Relaxed structures: R-3m RbPrSe2(10-14) on Cmcm DyCl3(010)

4 cells of RbPrSe2(10-14) on 5 of DyCl3(010), with [1-210] along [001]; the film is strained by +0.5% and −3.3% in the plane and +0.7% along its normal. The learned potential PET-MAD placed the film on the substrate, for up to three pairs of terminations. DFT then relaxed up to 6 Å on each side of the interface, with the rest of the substrate held and the rest of the film rigid, and the same atoms of each slab alone.

The interface (120 Cl, 40 Dy, 24 Pr, 24 Rb and 48 Se atoms), relaxed in r2SCAN+rVV10:
256
Lattice="0 8.4633 0 -18.8846 0 0 0 0 56" pbc="T T F"
Cl -16.996 2.116 7.49
Cl -13.219 2.116 7.49
Cl -9.442 2.116 7.49
Cl -5.665 2.116 7.49
Cl -1.889 2.116 7.49
Cl -15.108 4.809 8.223
Cl -11.331 4.809 8.223
Cl -7.554 4.809 8.223
Cl -3.777 4.809 8.223
Cl 0 4.809 8.223
Cl -15.107 7.885 8.222
Cl -11.33 7.885 8.222
Cl -7.553 7.885 8.222
Cl -3.776 7.885 8.222
Cl 0 7.885 8.222
Dy -15.108 2.116 9.336
Dy -11.331 2.116 9.336
Dy -7.554 2.116 9.336
Dy -3.777 2.116 9.336
Dy 0 2.116 9.336
Dy -16.998 6.348 9.555
Dy -13.221 6.348 9.555
Dy -9.444 6.348 9.555
Dy -5.667 6.348 9.555
Dy -1.89 6.348 9.555
Cl -16.996 0.564 10.645
Cl -13.219 0.564 10.645
Cl -9.442 0.564 10.645
Cl -5.665 0.564 10.645
Cl -1.888 0.564 10.645
Cl -16.995 3.667 10.646
Cl -13.219 3.667 10.646
Cl -9.442 3.667 10.646
Cl -5.665 3.667 10.646
Cl -1.888 3.667 10.646
Cl -15.108 6.349 11.401
Cl -11.331 6.349 11.401
Cl -7.554 6.349 11.401
Cl -3.777 6.349 11.401
Cl 0 6.349 11.401
Cl -15.108 2.116 13.409
Cl -11.331 2.116 13.409
Cl -7.554 2.116 13.409
Cl -3.777 2.116 13.409
Cl 0 2.116 13.409
Cl -16.996 4.795 14.138
Cl -13.219 4.795 14.138
Cl -9.442 4.795 14.138
Cl -5.665 4.795 14.138
Cl -1.889 4.795 14.138
Cl -16.996 7.9 14.138
Cl -13.219 7.9 14.138
Cl -9.442 7.9 14.138
Cl -5.665 7.9 14.138
Cl -1.889 7.9 14.138
Dy -16.996 2.116 15.265
Dy -13.219 2.116 15.265
Dy -9.442 2.116 15.265
Dy -5.665 2.116 15.265
Dy -1.889 2.116 15.265
Dy -15.108 6.348 15.426
Dy -11.331 6.348 15.426
Dy -7.554 6.348 15.426
Dy -3.777 6.348 15.426
Dy 0 6.348 15.426
Cl -15.108 0.564 16.553
Cl -11.331 0.564 16.553
Cl -7.554 0.564 16.553
Cl -3.777 0.564 16.553
Cl 0 0.564 16.553
Cl -15.108 3.668 16.553
Cl -11.331 3.668 16.553
Cl -7.554 3.668 16.553
Cl -3.777 3.668 16.553
Cl 0 3.668 16.553
Cl -16.996 6.348 17.282
Cl -13.219 6.348 17.282
Cl -9.442 6.348 17.282
Cl -5.665 6.348 17.282
Cl -1.889 6.348 17.282
Cl -16.996 2.116 19.309
Cl -13.219 2.116 19.309
Cl -9.442 2.116 19.309
Cl -5.665 2.116 19.309
Cl -1.889 2.116 19.309
Cl -15.108 4.795 20.037
Cl -11.331 4.795 20.037
Cl -7.554 4.795 20.037
Cl -3.777 4.795 20.037
Cl 0 4.795 20.037
Cl -15.108 7.9 20.037
Cl -11.331 7.9 20.037
Cl -7.554 7.9 20.037
Cl -3.777 7.9 20.037
Cl 0 7.9 20.037
Dy -15.108 2.116 21.164
Dy -11.331 2.116 21.164
Dy -7.554 2.116 21.164
Dy -3.777 2.116 21.164
Dy 0 2.116 21.164
Dy -16.996 6.348 21.325
Dy -13.219 6.348 21.325
Dy -9.442 6.348 21.325
Dy -5.665 6.348 21.325
Dy -1.889 6.348 21.325
Cl -16.996 0.564 22.453
Cl -13.219 0.564 22.453
Cl -9.442 0.564 22.453
Cl -5.665 0.564 22.453
Cl -1.889 0.564 22.453
Cl -16.996 3.668 22.453
Cl -13.219 3.668 22.453
Cl -9.442 3.668 22.453
Cl -5.665 3.668 22.453
Cl -1.889 3.668 22.453
Cl -15.108 6.348 23.181
Cl -11.331 6.348 23.181
Cl -7.554 6.348 23.181
Cl -3.777 6.348 23.181
Cl 0 6.348 23.181
Cl -15.102 2.133 25.189
Cl -11.344 2.129 25.157
Cl -7.542 2.128 25.16
Cl -3.776 2.134 25.181
Cl -0.003 2.137 25.203
Cl -16.993 4.797 25.929
Cl -13.225 4.801 25.938
Cl -9.438 4.803 25.928
Cl -5.668 4.805 25.947
Cl -1.895 4.798 25.929
Cl -16.999 7.928 25.91
Cl -13.225 7.913 25.913
Cl -9.433 7.897 25.908
Cl -5.676 7.907 25.921
Cl -1.886 7.928 25.908
Dy -16.987 2.131 27.045
Dy -13.21 2.12 27.045
Dy -9.445 2.122 26.99
Dy -5.667 2.122 27.03
Dy -1.9 2.128 27.055
Dy -15.12 6.371 27.203
Dy -11.343 6.362 27.21
Dy -7.546 6.36 27.222
Dy -3.764 6.372 27.215
Dy -0.002 6.372 27.179
Cl -15.106 0.582 28.343
Cl -11.305 0.57 28.303
Cl -7.57 0.577 28.336
Cl -3.793 0.578 28.318
Cl -11.318 3.657 28.341
Cl -18.877 0.592 28.364
Cl -18.882 3.675 28.372
Cl -15.1 3.664 28.373
Cl -7.561 3.658 28.357
Cl -3.79 3.662 28.362
Cl -17.013 6.372 29.044
Cl -1.863 6.382 29.019
Cl -9.447 6.336 29.051
Cl -13.252 6.379 29.054
Cl -5.641 6.374 29.096
Rb -18.87 2.565 31.943
Rb -9.421 2.581 31.877
Se -2.7 0.449 31.963
Se -12.135 0.466 31.971
Rb -18.873 6.8 31.997
Se -12.104 4.659 32.09
Se -2.691 4.671 32.068
Rb -9.45 6.819 32.228
Se -16.189 0.448 32.349
Se -6.758 0.463 32.359
Pr -14.083 2.567 32.422
Pr -4.636 2.565 32.425
Se -16.183 4.675 32.364
Se -6.763 4.662 32.38
Pr -14.065 6.79 32.366
Pr -4.665 6.79 32.359
Se -14.201 2.558 35.29
Se -4.75 2.559 35.293
Se -14.194 6.799 35.257
Se -4.759 6.799 35.253
Pr -16.314 0.444 35.352
Pr -6.866 0.45 35.363
Rb -2.082 0.443 35.364
Rb -11.531 0.459 35.379
Pr -16.311 4.682 35.359
Rb -11.536 4.67 35.423
Pr -6.865 4.677 35.368
Rb -2.09 4.684 35.405
Se -18.361 2.564 35.555
Se -8.918 2.563 35.557
Se -18.362 6.793 35.559
Se -8.918 6.796 35.591
Se -16.238 0.44 38.385
Se -6.795 0.44 38.385
Se -16.238 4.672 38.385
Se -6.795 4.672 38.385
Pr -18.329 2.568 38.586
Rb -13.609 2.572 38.589
Pr -8.886 2.568 38.586
Rb -4.167 2.572 38.589
Pr -18.329 6.799 38.586
Rb -13.609 6.803 38.589
Pr -8.886 6.799 38.586
Rb -4.167 6.803 38.589
Se -10.976 0.469 38.791
Se -1.534 0.469 38.791
Se -10.976 4.7 38.791
Se -1.534 4.7 38.791
Se -18.286 2.556 41.602
Se -8.844 2.556 41.602
Se -18.286 6.787 41.602
Se -8.844 6.787 41.602
Rb -15.658 0.456 41.806
Pr -10.935 0.452 41.804
Rb -6.216 0.456 41.806
Pr -1.493 0.452 41.804
Rb -15.658 4.688 41.806
Pr -10.935 4.683 41.804
Rb -6.216 4.688 41.806
Pr -1.493 4.683 41.804
Se -13.025 2.584 42.009
Se -3.583 2.584 42.009
Se -13.025 6.816 42.009
Se -3.583 6.816 42.009
Se -10.954 0.462 44.861
Se -1.512 0.462 44.861
Se -10.954 4.693 44.861
Se -1.512 4.693 44.861
Rb -17.793 2.578 45.052
Pr -13.023 2.578 45.064
Rb -8.351 2.578 45.052
Pr -3.58 2.578 45.064
Rb -17.793 6.809 45.052
Pr -13.023 6.809 45.064
Rb -8.351 6.809 45.052
Pr -3.58 6.809 45.064
Se -15.149 0.464 45.17
Se -5.707 0.464 45.17
Se -15.149 4.696 45.17
Se -5.707 4.696 45.17
Pr -15.284 0.466 48.089
Pr -5.842 0.466 48.089
Se -13.157 2.583 48.066
Se -3.715 2.583 48.066
Pr -15.284 4.698 48.089
Pr -5.842 4.698 48.089
Se -13.157 6.814 48.066
Se -3.715 6.814 48.066
Rb -10.474 0.465 48.399
Rb -1.032 0.465 48.399
Rb -10.474 4.697 48.399
Rb -1.032 4.697 48.399
Se -17.239 2.581 48.462
Se -7.797 2.581 48.462
Se -17.239 6.812 48.462
Se -7.797 6.812 48.462

The strained slab of R-3m RbPrSe2(10-14) alone (24 Pr, 24 Rb and 48 Se atoms), relaxed in r2SCAN+rVV10:
96
Lattice="0 8.4633 0 -18.8846 0 0 0 0 30.24" pbc="T T F"
Se -12.129 0.453 6.893
Se -2.686 0.453 6.894
Rb -18.87 2.569 6.893
Rb -9.429 2.567 6.903
Se -12.129 4.685 6.894
Se -2.686 4.685 6.894
Rb -18.873 6.801 6.905
Rb -9.429 6.802 6.895
Se -16.185 0.453 7.28
Se -6.743 0.452 7.28
Pr -14.072 2.569 7.315
Pr -4.63 2.569 7.315
Se -16.185 4.684 7.28
Se -6.743 4.684 7.279
Pr -14.073 6.8 7.315
Pr -4.63 6.8 7.315
Se -14.203 2.567 10.193
Se -4.761 2.567 10.192
Se -14.204 6.798 10.192
Se -4.761 6.798 10.192
Rb -2.095 0.45 10.293
Pr -16.324 0.451 10.279
Rb -11.538 0.451 10.293
Pr -6.882 0.451 10.28
Pr -16.325 4.682 10.28
Rb -11.538 4.685 10.292
Pr -6.882 4.683 10.279
Rb -2.096 4.682 10.292
Se -18.375 2.566 10.471
Se -8.932 2.567 10.472
Se -18.375 6.798 10.472
Se -8.932 6.799 10.471
Se -16.289 0.44 13.309
Se -6.847 0.44 13.309
Se -16.289 4.671 13.309
Se -6.847 4.671 13.309
Pr -18.38 2.567 13.511
Rb -13.66 2.571 13.513
Pr -8.938 2.567 13.511
Rb -4.218 2.571 13.513
Pr -18.38 6.799 13.511
Rb -13.66 6.803 13.513
Pr -8.938 6.799 13.511
Rb -4.218 6.803 13.513
Se -11.028 0.468 13.716
Se -1.586 0.468 13.716
Se -11.028 4.7 13.716
Se -1.586 4.7 13.716
Se -18.338 2.556 16.526
Se -8.896 2.556 16.526
Se -18.338 6.787 16.526
Se -8.896 6.787 16.526
Rb -15.709 0.456 16.73
Pr -10.987 0.452 16.728
Rb -6.267 0.456 16.73
Pr -1.544 0.452 16.728
Rb -15.709 4.687 16.73
Pr -10.987 4.683 16.728
Rb -6.267 4.687 16.73
Pr -1.544 4.683 16.728
Se -13.077 2.584 16.933
Se -3.634 2.584 16.933
Se -13.077 6.816 16.933
Se -3.634 6.816 16.933
Se -11.006 0.461 19.786
Se -1.563 0.461 19.786
Se -11.006 4.693 19.786
Se -1.563 4.693 19.786
Rb -17.845 2.577 19.977
Pr -13.074 2.577 19.988
Rb -8.402 2.577 19.977
Pr -3.632 2.577 19.988
Rb -17.845 6.809 19.977
Pr -13.074 6.809 19.988
Rb -8.402 6.809 19.977
Pr -3.632 6.809 19.988
Se -15.2 0.464 20.094
Se -5.758 0.464 20.094
Se -15.2 4.695 20.094
Se -5.758 4.695 20.094
Pr -15.336 0.466 23.013
Pr -5.893 0.466 23.013
Se -13.208 2.582 22.991
Se -3.766 2.582 22.991
Pr -15.336 4.698 23.013
Pr -5.893 4.698 23.013
Se -13.208 6.814 22.991
Se -3.766 6.814 22.991
Rb -10.525 0.465 23.323
Rb -1.083 0.465 23.323
Rb -10.525 4.697 23.323
Rb -1.083 4.697 23.323
Se -17.29 2.58 23.386
Se -7.848 2.58 23.386
Se -17.29 6.812 23.386
Se -7.848 6.812 23.386
